Relaxed surfaces of LuAlO3 (Ia-3)

Miller indices refer to the conventional cell with roughly a = 12.1 Å. A slab's termination, or an adsorbate's site, needn't be the most stable one. Unless it was free, the lattice is the bulk crystal's, which may come from another functional.

A (100) slab (32 Al, 32 Lu and 96 O atoms), relaxed in r2SCAN with the first 64 atoms held:
160
Lattice="12.1555 0 0 0 12.1555 0 0 0 27.3973" pbc="T T F"
O 0.768 1.975 11.76
O 11.387 4.102 11.76
O 5.31 8.053 11.76
O 6.846 10.18 11.76
Lu 0 0 12.14
Lu 6.078 0 12.14
Lu 3.039 1.558 12.14
Al 9.117 1.56 12.14
Al 3.039 4.518 12.14
Lu 9.117 4.52 12.14
Lu 0 6.078 12.14
Lu 6.078 6.078 12.14
Lu 3.039 7.636 12.14
Al 9.117 7.637 12.14
Al 3.039 10.596 12.14
Lu 9.117 10.598 12.14
O 5.31 1.975 12.519
O 6.846 4.102 12.519
O 0.768 8.053 12.519
O 11.387 10.18 12.519
O 8.053 0.38 12.908
O 4.102 5.698 12.908
O 10.18 6.457 12.908
O 1.975 11.776 12.908
O 9.728 2.688 13.366
O 2.428 3.39 13.366
O 8.506 8.766 13.366
O 3.65 9.468 13.366
Lu 0 3.039 13.698
Al 6.078 3.039 13.7
Al 0 9.117 13.7
Lu 6.078 9.117 13.698
O 11.776 0.768 14.115
O 0.38 5.31 14.115
O 6.457 6.846 14.115
O 5.698 11.387 14.115
O 3.39 1.226 14.568
O 8.766 4.852 14.568
O 2.688 7.304 14.568
O 9.468 10.929 14.568
O 7.304 2.428 14.828
O 4.852 3.65 14.828
O 10.929 8.506 14.828
O 1.226 9.728 14.828
Lu 1.558 0 15.179
Al 4.518 0 15.179
Lu 7.636 0 15.179
Al 10.596 0 15.179
Al 3.039 3.039 15.179
Al 9.117 3.039 15.179
Al 1.56 6.078 15.179
Lu 4.52 6.078 15.179
Al 7.637 6.078 15.179
Lu 10.598 6.078 15.179
Al 3.039 9.117 15.179
Al 9.117 9.117 15.179
O 1.226 2.428 15.53
O 10.929 3.65 15.53
O 4.852 8.506 15.53
O 7.304 9.728 15.53
O 9.468 1.226 15.79
O 2.688 4.852 15.79
O 8.766 7.304 15.79
O 3.39 10.929 15.79
O 6.417 1.234 7.477
O 5.738 4.843 7.477
Lu 0 3.039 7.837
Al 6.078 3.039 7.772
O 0.265 0.855 7.901
O 11.891 5.223 7.901
O 9.046 1.382 8.495
O 3.109 4.696 8.495
O 9.425 7.293 8.484
O 2.731 10.94 8.484
Al 7.551 0.447 8.636
Al 4.604 5.63 8.636
O 4.744 2.591 8.859
O 7.411 3.486 8.859
Al 10.663 6.081 8.876
O 1.49 8.386 8.873
O 10.665 9.847 8.873
Al 1.493 12.153 8.876
Lu 1.613 6.24 9.025
O 3.769 7.23 8.968
O 8.386 11.003 8.968
Lu 10.543 11.993 9.025
Lu 7.665 6.095 9.142
Lu 4.491 12.138 9.142
Al 9.027 9.046 9.166
Al 3.129 9.187 9.166
Al 9.088 2.994 9.316
Al 3.068 3.084 9.316
O 2.675 1.238 9.495
O 10.918 2.658 9.45
O 1.237 3.42 9.45
O 9.481 4.84 9.495
O 7.3 8.321 9.456
O 4.856 9.912 9.456
O 6.47 0.728 10.102
O 5.686 5.35 10.102
O 11.76 6.796 10.093
O 0.395 11.438 10.093
Lu 0 9.117 10.229
Al 6.078 9.117 10.453
Al 0 3.039 10.632
Lu 6.078 3.039 10.613
O 9.579 8.821 10.931
O 2.577 9.412 10.931
O 8.513 2.713 10.999
O 3.642 3.365 10.999
O 10.128 0.34 11.283
O 2.028 5.737 11.283
O 8.091 6.387 11.372
O 4.065 11.847 11.372
O 5.788 0.602 16.318
O 6.368 5.476 16.318
O 0.389 6.852 16.322
O 11.766 11.381 16.322
Lu 0 9.117 16.587
Al 6.078 9.117 16.603
Al 0 3.039 16.741
Lu 6.078 3.039 16.761
O 3.652 2.502 16.869
O 8.504 3.576 16.869
O 2.518 8.714 16.977
O 9.637 9.52 16.977
O 1.982 0.29 17.457
O 10.174 5.788 17.457
O 11.419 1.761 17.696
O 0.736 4.317 17.696
O 6.537 7.917 17.807
O 5.618 10.316 17.807
Lu 8.921 7.596 18.011
Lu 3.235 10.637 18.011
Lu 9.202 1.869 18.099
Lu 2.953 4.209 18.099
Al 3.111 1.451 18.238
Al 9.044 4.626 18.238
Lu 12.092 6.12 18.306
O 3.671 6.359 18.281
O 8.485 11.874 18.281
Lu 0.063 12.114 18.306
Lu 6.277 0.218 18.367
O 7.045 2.047 18.375
O 5.11 4.031 18.375
Lu 5.879 5.86 18.367
Al 2.812 7.855 18.564
O 11.026 8.051 18.595
O 1.129 10.182 18.595
Al 9.344 10.379 18.564
O 4.217 0.237 18.893
O 7.939 5.841 18.893
O 2.436 2.598 19.29
O 9.719 3.48 19.29
O 1.218 7.67 19.399
O 3.931 8.956 19.412
Al 0 9.117 19.393
Lu 6.078 9.117 19.43
O 8.225 9.278 19.412
O 10.937 10.563 19.399

A (100) slab (32 Al, 32 Lu and 96 O atoms), relaxed in r2SCAN with the first 68 atoms held:
160
Lattice="12.1555 0 0 0 12.1555 0 0 0 28.2421" pbc="T T F"
Al 0 3.039 11.759
Lu 6.078 3.039 11.76
Lu 0 9.117 11.76
Al 6.078 9.117 11.759
O 3.65 2.688 12.092
O 8.506 3.39 12.092
O 2.428 8.766 12.092
O 9.728 9.468 12.092
O 1.975 0.38 12.55
O 10.18 5.698 12.55
O 4.102 6.457 12.55
O 8.053 11.776 12.55
O 11.387 1.975 12.939
O 0.768 4.102 12.939
O 6.846 8.053 12.939
O 5.31 10.18 12.939
Lu 0 0 13.318
Lu 6.078 0 13.318
Al 3.039 1.56 13.318
Lu 9.117 1.558 13.318
Lu 3.039 4.52 13.318
Al 9.117 4.518 13.318
Lu 0 6.078 13.318
Lu 6.078 6.078 13.318
Al 3.039 7.637 13.318
Lu 9.117 7.636 13.318
Lu 3.039 10.598 13.318
Al 9.117 10.596 13.318
O 6.846 1.975 13.698
O 5.31 4.102 13.698
O 11.387 8.053 13.698
O 0.768 10.18 13.698
O 4.102 0.38 14.086
O 8.053 5.698 14.086
O 1.975 6.457 14.086
O 10.18 11.776 14.086
O 2.428 2.688 14.544
O 9.728 3.39 14.544
O 3.65 8.766 14.544
O 8.506 9.468 14.544
Lu 0 3.039 14.876
Al 6.078 3.039 14.878
Al 0 9.117 14.878
Lu 6.078 9.117 14.876
O 0.38 0.768 15.294
O 11.776 5.31 15.294
O 5.698 6.846 15.294
O 6.457 11.387 15.294
O 8.766 1.226 15.746
O 3.39 4.852 15.746
O 9.468 7.304 15.746
O 2.688 10.929 15.746
O 4.852 2.428 16.006
O 7.304 3.65 16.006
O 1.226 8.506 16.006
O 10.929 9.728 16.006
Al 1.56 0 16.357
Lu 4.52 0 16.357
Al 7.637 0 16.357
Lu 10.598 0 16.357
Al 3.039 3.039 16.357
Al 9.117 3.039 16.357
Lu 1.558 6.078 16.357
Al 4.518 6.078 16.357
Lu 7.636 6.078 16.357
Al 10.596 6.078 16.357
Al 3.039 9.117 16.357
Al 9.117 9.117 16.357
O 5.491 1.471 8.461
O 6.664 4.607 8.461
O 0.586 7.548 8.461
O 11.569 10.685 8.461
Al 6.078 3.039 8.888
Al 0 9.117 8.888
Lu 0 3.039 8.993
Lu 6.078 9.117 8.993
O 11.99 0.941 9.066
O 0.166 5.136 9.066
O 6.244 7.019 9.066
O 5.912 11.214 9.066
Al 4.697 0.309 9.661
O 3.166 1.322 9.685
O 8.99 4.755 9.685
Al 7.459 5.769 9.661
Al 1.381 6.386 9.661
O 2.912 7.4 9.685
O 9.243 10.833 9.685
Al 10.774 11.847 9.661
O 7.363 2.477 10.039
O 4.792 3.601 10.039
O 10.87 8.555 10.039
O 1.286 9.678 10.039
Lu 7.613 0.065 10.17
Lu 4.542 6.012 10.17
Lu 10.62 6.143 10.17
Lu 1.536 12.09 10.17
O 9.529 1.214 10.347
O 2.627 4.864 10.347
O 8.704 7.292 10.347
O 3.451 10.942 10.347
Al 3.085 3.022 10.383
Al 9.071 3.056 10.383
Al 2.993 9.099 10.383
Al 9.162 9.134 10.383
O 1.255 2.596 10.644
O 10.901 3.482 10.644
O 4.823 8.673 10.644
O 7.333 9.56 10.644
O 5.672 0.723 11.295
O 6.483 5.355 11.295
O 0.405 6.801 11.295
O 11.75 11.432 11.295
O 10.888 2.426 16.742
O 1.267 3.651 16.742
O 7.345 8.504 16.742
O 4.811 9.729 16.742
O 2.683 1.238 16.942
O 9.472 4.839 16.942
O 3.395 7.316 16.942
O 8.761 10.917 16.942
O 6.401 0.73 17.541
O 5.755 5.348 17.541
O 11.833 6.808 17.541
O 0.323 11.426 17.541
Lu 6.078 3.039 17.692
Lu 0 9.117 17.692
Al 0 3.039 17.817
Al 6.078 9.117 17.817
O 8.332 2.724 18.16
O 3.823 3.354 18.16
O 9.901 8.801 18.16
O 2.254 9.432 18.16
O 10.075 0.311 18.754
O 0.639 1.819 18.849
O 11.517 4.259 18.849
O 2.081 5.766 18.754
O 8.159 6.389 18.754
O 5.439 7.897 18.849
O 6.717 10.337 18.849
O 3.997 11.844 18.754
Lu 2.7 1.588 19.252
Lu 9.455 4.49 19.252
Lu 3.378 7.666 19.252
Lu 8.778 10.568 19.252
Lu 12.052 0.088 19.496
Al 8.954 1.578 19.467
Al 3.201 4.5 19.467
Lu 0.103 5.99 19.496
Lu 6.181 6.165 19.496
Al 9.279 7.655 19.467
Al 2.877 10.578 19.467
Lu 5.974 12.068 19.496
O 7.891 0.346 20.137
O 4.265 5.732 20.137
O 10.343 6.424 20.137
O 1.813 11.809 20.137
O 9.562 2.826 20.467
O 2.593 3.251 20.467
O 8.671 8.904 20.467
O 3.484 9.329 20.467

A (110) slab (32 Al, 32 Lu and 96 O atoms), relaxed in r2SCAN with the first 92 atoms held:
160
Lattice="10.527 0 0 -3.509 9.9249 0 0 0 33.2458" pbc="T T F"
O 4.367 7.648 11.869
O -0.478 8.722 11.918
O 2.246 1.386 12.053
Lu 4.364 0.636 12.481
O 5.215 2.816 12.454
Al 4.363 4.359 12.537
Al 7.872 5.599 12.48
O 6.865 7.059 12.549
Lu -2.654 9.32 12.536
O 0.152 3.184 12.733
O 1.803 6.634 12.729
O -0.916 5.672 12.771
O 2.651 4.067 12.903
O 6.54 0.4 13.308
O 5.755 9.317 13.399
Al 1.754 2.481 13.583
Lu 7.018 2.481 13.583
Lu 0 7.444 13.583
Al 5.263 7.444 13.583
O 4.772 5.571 13.767
O 7.496 4.563 13.857
O 0.858 0.895 14.263
O 3.356 1.778 14.433
O -1.803 8.254 14.436
O 0.916 9.215 14.394
Al 9.673 0.604 14.629
Lu 2.654 5.567 14.63
O 3.661 7.828 14.616
O 8.821 2.147 14.711
Lu -0.855 4.326 14.684
Al 2.655 9.288 14.686
O 1.263 3.577 15.113
O 0.478 6.165 15.248
O 6.16 7.24 15.297
O 6.102 2.664 15.523
Lu 2.654 0.031 15.732
Al 4.363 2.448 15.732
Lu 6.163 4.994 15.732
Al 7.872 7.411 15.732
O 3.987 4.16 15.941
O 9.162 0.024 16.215
O 8.281 5.74 16.167
O 2.951 9.827 16.35
Lu 7.873 1.877 16.833
Al 0.854 3.118 16.778
O -0.858 3.58 16.847
O 2.593 6.551 16.752
Al 0.854 6.84 16.834
Lu 4.364 8.08 16.779
O 4.067 1.276 17.031
O -2.144 8.495 17.027
O 1.365 1.454 17.069
O 0.558 8.551 17.2
O 5.312 6.107 17.606
O 7.17 3.875 17.697
Lu 0 0 17.88
Al 5.263 0 17.88
Al -1.754 4.962 17.88
Lu 3.509 4.962 17.88
O -0.152 6.05 18.064
O 1.706 3.818 18.155
O 6.46 1.374 18.561
O 9.162 1.43 18.734
O 5.653 8.471 18.692
O 2.951 8.649 18.73
Al 6.164 3.085 18.926
O 7.876 6.345 18.914
Lu -0.855 8.048 18.928
Lu 2.654 1.845 18.982
O 4.425 3.374 19.009
Al 6.164 6.807 18.983
O 4.067 0.098 19.41
O -2.144 9.901 19.546
O -1.263 4.185 19.594
O 3.031 5.765 19.82
Al -0.854 2.514 20.029
Lu 0.855 4.931 20.029
Al 2.655 7.477 20.029
Lu 4.364 9.894 20.029
O 0.916 7.261 20.238
O 0.858 2.685 20.464
O 6.54 3.76 20.513
O 5.755 6.348 20.648
O -1.803 7.778 21.05
Al 4.363 0.637 21.075
O 3.356 2.097 21.144
Lu 4.364 4.358 21.131
Lu 7.873 5.598 21.076
Al -2.655 9.321 21.132
O 8.821 1.671 21.324
O 3.661 8.147 21.328
O 6.102 0.71 21.367
O 1.935 4.913 7.641
O 9.527 1.529 7.957
O -0.679 5.043 8.022
O 2.483 8.534 8.152
Lu 0.681 3.324 8.313
Al 7.947 1.94 8.437
Lu 0.848 6.628 8.383
O 4.88 6.589 8.527
O 4.788 3.26 8.566
Al 4.049 8.07 8.574
O 7.68 3.555 8.867
Lu 3.62 4.844 8.915
O 1.631 1.349 8.993
O 0.167 8.697 9.116
Lu 0.047 0.045 9.167
O 6.72 1.009 9.235
Al 1.68 9.727 9.4
Al -1.653 4.812 9.501
O 5.148 8.93 9.592
O 2.184 3.59 10.126
O 2.264 6.383 10.088
Lu 5.948 3.047 10.176
O -0.491 3.598 10.222
O -0.487 6.297 10.17
O -2.624 8.275 10.235
O 4.301 1.194 10.32
Al 2.643 1.885 10.322
Al -0.869 8.015 10.341
Lu 5.998 6.795 10.48
O 7.591 5.236 10.759
O 4.817 4.957 10.929
O 2.311 9.097 11.015
O 10.11 0.732 11.137
Al 2.671 7.417 11.433
Al -0.804 2.426 11.484
Lu 0.978 4.897 11.456
Lu 4.395 9.893 11.508
O 7.995 2.195 11.665
O 6.153 9.071 21.41
O -0.45 5.314 21.896
O 2.246 4.404 22.096
Al 5.299 7.546 22.131
O 1.257 0.591 22.339
Al 1.697 2.433 22.251
Lu 7.062 2.398 22.283
Lu -0.019 7.423 22.336
O 0.4 9.488 22.366
O 4.432 5.848 22.877
O 6.91 6.849 22.92
Al -0.836 4.071 23.011
Al 2.721 5.804 23.006
O 7.979 4.255 23.099
O 0.126 2.741 23.279
O 5.289 3.31 23.3
Lu 9.541 0.409 23.357
Lu 2.812 9.299 23.374
O 1.844 7.149 23.469
O 4.804 8.521 23.583
O 7.558 1.122 23.815
O 2.678 2.212 23.836
Al 4.355 2.093 24.05
Lu 6.248 5.237 24.1
O -1.156 7.731 24.078
Lu -1.038 9.908 24.09
Al 7.647 7.634 24.49
O 4.714 0.556 24.658
O -3.084 9.378 24.69
O 7.061 6.374 25.524
